Relaxed structures from a DFT study of chain-C6 adsorbed on Ru/Si-terminated CsCl-type RuSi(110)

They can include metastable forms and reference structures, such as a clean host or a free molecule. Learned potentials proposed many of the starting structures, and made any amorphous part.

A slab (C6Ru32Si32), relaxed in rev-vdW-DF2 with the first 32 atoms held:
70
Lattice="10.1525 0 0 -3.3842 9.5719 0 0 0 22.5" pbc="T T F"
Ru 0.846 1.196 6
Si 3.384 1.196 6
Ru 5.922 1.196 6
Si 8.46 1.196 6
Si 0 3.59 6
Ru 2.538 3.59 6
Si 5.076 3.59 6
Ru 7.614 3.59 6
Ru -0.846 5.982 6
Si 1.692 5.982 6
Ru 4.23 5.982 6
Si 6.768 5.982 6
Si -1.692 8.375 6
Ru 0.846 8.375 6
Si 3.384 8.375 6
Ru 5.922 8.375 6
Si 0 0 8.072
Ru 2.538 0 8.072
Si 5.076 0 8.072
Ru 7.614 0 8.072
Ru -0.846 2.393 8.072
Si 1.692 2.393 8.072
Ru 4.23 2.393 8.072
Si 6.768 2.393 8.072
Si -1.692 4.786 8.072
Ru 0.846 4.786 8.072
Si 3.384 4.786 8.072
Ru 5.922 4.786 8.072
Ru -2.538 7.179 8.072
Si 0 7.179 8.072
Ru 2.538 7.179 8.072
Si 5.076 7.179 8.072
Ru 0.829 1.217 10.089
Ru 5.942 1.204 10.118
Ru 2.513 3.598 10.088
Ru 4.217 5.984 10.056
Si 6.761 5.988 10.138
Ru 0.846 8.355 10.118
Ru 5.917 8.387 10.056
Si 3.378 1.201 10.152
Si 8.482 1.209 10.181
Si 0.003 3.587 10.194
Si 5.054 3.604 10.167
Ru 7.632 3.566 10.163
Ru -0.818 5.974 10.163
Si 1.687 5.958 10.181
Si -1.714 8.391 10.166
Si 3.391 8.371 10.153
Ru 2.523 0.058 12.106
Ru 4.17 2.388 12.106
Ru 5.92 4.864 12.103
Ru 2.635 7.109 12.117
Ru 7.541 7.155 12.103
Ru 4.328 9.504 12.117
Si 5.059 0.012 12.154
Ru -0.795 2.294 12.233
Si 3.467 4.742 12.194
Ru 0.957 4.77 12.233
Si -3.316 9.508 12.194
Si 6.573 2.581 12.325
Si -1.669 4.769 12.28
Si -0.242 7.3 12.325
Si 1.66 2.415 12.39
Si 5.077 7.179 12.364
C 7.717 1.643 13.479
C 1.024 6.535 13.479
C 7.311 0.623 14.264
C 1.85 7.257 14.264
C 2.532 8.184 14.871
C 3.28 9.243 14.871

A slab (C6Ru32Si32), relaxed in rev-vdW-DF2 with the first 32 atoms held:
70
Lattice="10.1525 0 0 -3.3842 9.5719 0 0 0 22.5" pbc="T T F"
Ru 0.846 1.196 6
Si 3.384 1.196 6
Ru 5.922 1.196 6
Si 8.46 1.196 6
Si 0 3.59 6
Ru 2.538 3.59 6
Si 5.076 3.59 6
Ru 7.614 3.59 6
Ru -0.846 5.982 6
Si 1.692 5.982 6
Ru 4.23 5.982 6
Si 6.768 5.982 6
Si -1.692 8.375 6
Ru 0.846 8.375 6
Si 3.384 8.375 6
Ru 5.922 8.375 6
Si 0 0 8.072
Ru 2.538 0 8.072
Si 5.076 0 8.072
Ru 7.614 0 8.072
Ru -0.846 2.393 8.072
Si 1.692 2.393 8.072
Ru 4.23 2.393 8.072
Si 6.768 2.393 8.072
Si -1.692 4.786 8.072
Ru 0.846 4.786 8.072
Si 3.384 4.786 8.072
Ru 5.922 4.786 8.072
Ru -2.538 7.179 8.072
Si 0 7.179 8.072
Ru 2.538 7.179 8.072
Si 5.076 7.179 8.072
Ru 0.861 1.201 10.083
Ru 5.907 1.192 10.083
Si -0.018 3.596 10.138
Ru 2.596 3.581 10.143
Ru 7.609 3.607 10.08
Ru 0.788 8.384 10.143
Si 3.402 8.369 10.138
Ru 5.928 8.358 10.08
Si 3.384 1.196 10.157
Si 8.46 1.196 10.165
Si 5.105 3.599 10.167
Ru 4.257 5.943 10.153
Ru -0.873 6.022 10.153
Si 1.692 5.982 10.159
Si 6.768 5.982 10.196
Si -1.721 8.366 10.167
Ru 9.279 2.429 12.106
Ru 0.805 4.736 12.096
Ru 2.579 7.229 12.096
Ru 4.258 9.536 12.106
Ru 2.428 0.127 12.19
Si 10.085 0.105 12.221
Ru 4.341 2.266 12.19
Si 6.837 2.288 12.221
Si 1.593 2.424 12.185
Ru 5.997 4.649 12.206
Ru 7.54 7.316 12.206
Si 1.791 9.541 12.185
Si -1.704 4.825 12.29
Si 5.088 7.14 12.29
Si 3.199 4.959 12.352
Si 0.185 7.006 12.352
C 4.409 4.099 13.485
C -1.024 7.866 13.485
C 4.059 3.018 14.253
C -0.675 8.947 14.253
C 3.059 0.6 14.409
C 3.71 1.793 14.409

A slab (C6Ru32Si32), relaxed in rev-vdW-DF2 with the first 32 atoms held:
70
Lattice="10.1525 0 0 -3.3842 9.5719 0 0 0 22.5" pbc="T T F"
Ru 0.846 1.196 6
Si 3.384 1.196 6
Ru 5.922 1.196 6
Si 8.46 1.196 6
Si 0 3.59 6
Ru 2.538 3.59 6
Si 5.076 3.59 6
Ru 7.614 3.59 6
Ru -0.846 5.982 6
Si 1.692 5.982 6
Ru 4.23 5.982 6
Si 6.768 5.982 6
Si -1.692 8.375 6
Ru 0.846 8.375 6
Si 3.384 8.375 6
Ru 5.922 8.375 6
Si 0 0 8.072
Ru 2.538 0 8.072
Si 5.076 0 8.072
Ru 7.614 0 8.072
Ru -0.846 2.393 8.072
Si 1.692 2.393 8.072
Ru 4.23 2.393 8.072
Si 6.768 2.393 8.072
Si -1.692 4.786 8.072
Ru 0.846 4.786 8.072
Si 3.384 4.786 8.072
Ru 5.922 4.786 8.072
Ru -2.538 7.179 8.072
Si 0 7.179 8.072
Ru 2.538 7.179 8.072
Si 5.076 7.179 8.072
Ru 0.857 1.212 10.079
Ru 5.931 1.196 10.142
Ru 2.538 3.59 10.077
Ru 7.62 3.581 10.141
Ru -0.85 5.99 10.142
Ru 4.231 5.983 10.077
Ru 0.837 8.378 10.141
Ru 5.913 8.362 10.076
Si 3.397 1.2 10.167
Si 8.433 1.214 10.157
Si -0.001 3.603 10.167
Si 5.058 3.602 10.176
Si 1.71 5.97 10.176
Si 6.769 5.969 10.17
Si -1.667 8.355 10.157
Si 3.372 8.372 10.17
Si 0 -0.001 12.005
Ru 4.179 2.395 12.128
Ru 0.865 4.739 12.129
Ru 5.899 4.829 12.13
Ru 2.586 7.171 12.13
Ru 9.334 2.311 12.167
Si 3.382 4.782 12.22
Si 8.458 4.785 12.249
Ru 7.579 7.255 12.163
Ru -0.931 9.57 12.167
Si 1.693 9.569 12.25
Ru 4.313 9.564 12.163
Si 1.653 2.338 12.295
Si 5.112 7.23 12.301
Si 6.568 2.531 12.438
Si 0.198 7.037 12.439
C 7.726 1.698 13.559
C -0.975 7.85 13.559
C 8.728 1.084 14.168
C -1.888 8.591 14.166
C 9.667 0.415 14.828
C -2.831 9.253 14.828

A slab (C6Ru32Si32), relaxed in rev-vdW-DF2 with the first 32 atoms held:
70
Lattice="10.1525 0 0 -3.3842 9.5719 0 0 0 22.5" pbc="T T F"
Ru 0.846 1.196 6
Si 3.384 1.196 6
Ru 5.922 1.196 6
Si 8.46 1.196 6
Si 0 3.59 6
Ru 2.538 3.59 6
Si 5.076 3.59 6
Ru 7.614 3.59 6
Ru -0.846 5.982 6
Si 1.692 5.982 6
Ru 4.23 5.982 6
Si 6.768 5.982 6
Si -1.692 8.375 6
Ru 0.846 8.375 6
Si 3.384 8.375 6
Ru 5.922 8.375 6
Si 0 0 8.072
Ru 2.538 0 8.072
Si 5.076 0 8.072
Ru 7.614 0 8.072
Ru -0.846 2.393 8.072
Si 1.692 2.393 8.072
Ru 4.23 2.393 8.072
Si 6.768 2.393 8.072
Si -1.692 4.786 8.072
Ru 0.846 4.786 8.072
Si 3.384 4.786 8.072
Ru 5.922 4.786 8.072
Ru -2.538 7.179 8.072
Si 0 7.179 8.072
Ru 2.538 7.179 8.072
Si 5.076 7.179 8.072
Ru 0.863 1.203 10.12
Ru 2.526 3.594 10.113
Ru 7.617 3.566 10.142
Ru -0.865 5.981 10.077
Ru 4.213 5.99 10.086
Ru 0.844 8.381 10.098
Ru 5.935 8.374 10.09
Si 3.39 1.175 10.167
Ru 5.937 1.215 10.15
Si 8.455 1.182 10.168
Si -0.032 3.612 10.171
Si 5.065 3.626 10.165
Si 1.686 5.993 10.163
Si 6.766 5.982 10.163
Si -1.684 8.359 10.169
Si 3.382 8.369 10.174
Ru 5.891 4.849 12.115
Ru 0.812 4.852 12.107
Ru -2.527 7.152 12.124
Ru 2.525 7.173 12.131
Si -3.271 9.494 12.146
Ru 4.174 2.306 12.153
Ru 9.339 2.292 12.178
Si 1.59 2.556 12.215
Si 8.453 4.756 12.238
Si 1.801 9.545 12.223
Ru 4.346 9.511 12.172
Ru -0.758 9.561 12.188
Si 3.374 4.779 12.261
Si -0.009 7.215 12.307
Si 5.056 7.179 12.313
Si 6.515 2.542 12.385
C 7.671 1.628 13.476
C 2.775 1.753 13.58
C 8.691 1.752 14.324
C 2.009 1.66 14.641
C -0.355 1.709 14.995
C 0.894 1.621 15.308

A slab (C6Ru32Si32), relaxed in rev-vdW-DF2 with the first 32 atoms held:
70
Lattice="10.1525 0 0 -3.3842 9.5719 0 0 0 22.5" pbc="T T F"
Ru 0.846 1.196 6
Si 3.384 1.196 6
Ru 5.922 1.196 6
Si 8.46 1.196 6
Si 0 3.59 6
Ru 2.538 3.59 6
Si 5.076 3.59 6
Ru 7.614 3.59 6
Ru -0.846 5.982 6
Si 1.692 5.982 6
Ru 4.23 5.982 6
Si 6.768 5.982 6
Si -1.692 8.375 6
Ru 0.846 8.375 6
Si 3.384 8.375 6
Ru 5.922 8.375 6
Si 0 0 8.072
Ru 2.538 0 8.072
Si 5.076 0 8.072
Ru 7.614 0 8.072
Ru -0.846 2.393 8.072
Si 1.692 2.393 8.072
Ru 4.23 2.393 8.072
Si 6.768 2.393 8.072
Si -1.692 4.786 8.072
Ru 0.846 4.786 8.072
Si 3.384 4.786 8.072
Ru 5.922 4.786 8.072
Ru -2.538 7.179 8.072
Si 0 7.179 8.072
Ru 2.538 7.179 8.072
Si 5.076 7.179 8.072
Ru 2.504 3.584 10.116
Ru 7.613 3.57 10.094
Ru -0.848 5.994 10.066
Si 1.692 5.983 10.126
Ru 4.233 5.972 10.065
Ru 0.88 8.381 10.117
Ru 5.924 8.395 10.093
Ru 0.818 1.236 10.156
Si 3.384 1.196 10.171
Ru 5.951 1.157 10.156
Si 8.461 1.197 10.213
Si -0.029 3.579 10.174
Si 5.08 3.587 10.153
Si 6.769 5.983 10.174
Si -1.695 8.379 10.153
Si 3.413 8.386 10.174
Ru 4.26 2.431 12.108
Ru 5.921 4.756 12.118
Ru 0.749 4.862 12.102
Ru 2.636 7.103 12.102
Ru -2.537 7.209 12.118
Ru -0.876 9.535 12.109
Ru 9.251 2.532 12.23
Si 3.393 4.763 12.206
Si 8.383 4.871 12.2
Si 5.153 7.093 12.199
Si -0.009 7.202 12.206
Ru 4.287 9.432 12.23
Si -0.016 0.048 12.304
Si 6.784 2.344 12.303
Si 4.913 0.149 12.402
Si 1.855 2.243 12.402
C 0.704 3.184 13.546
C 2.68 8.781 13.546
C 1.024 4.293 14.255
C 2.361 7.672 14.256
C 1.426 5.389 14.836
C 1.959 6.577 14.839
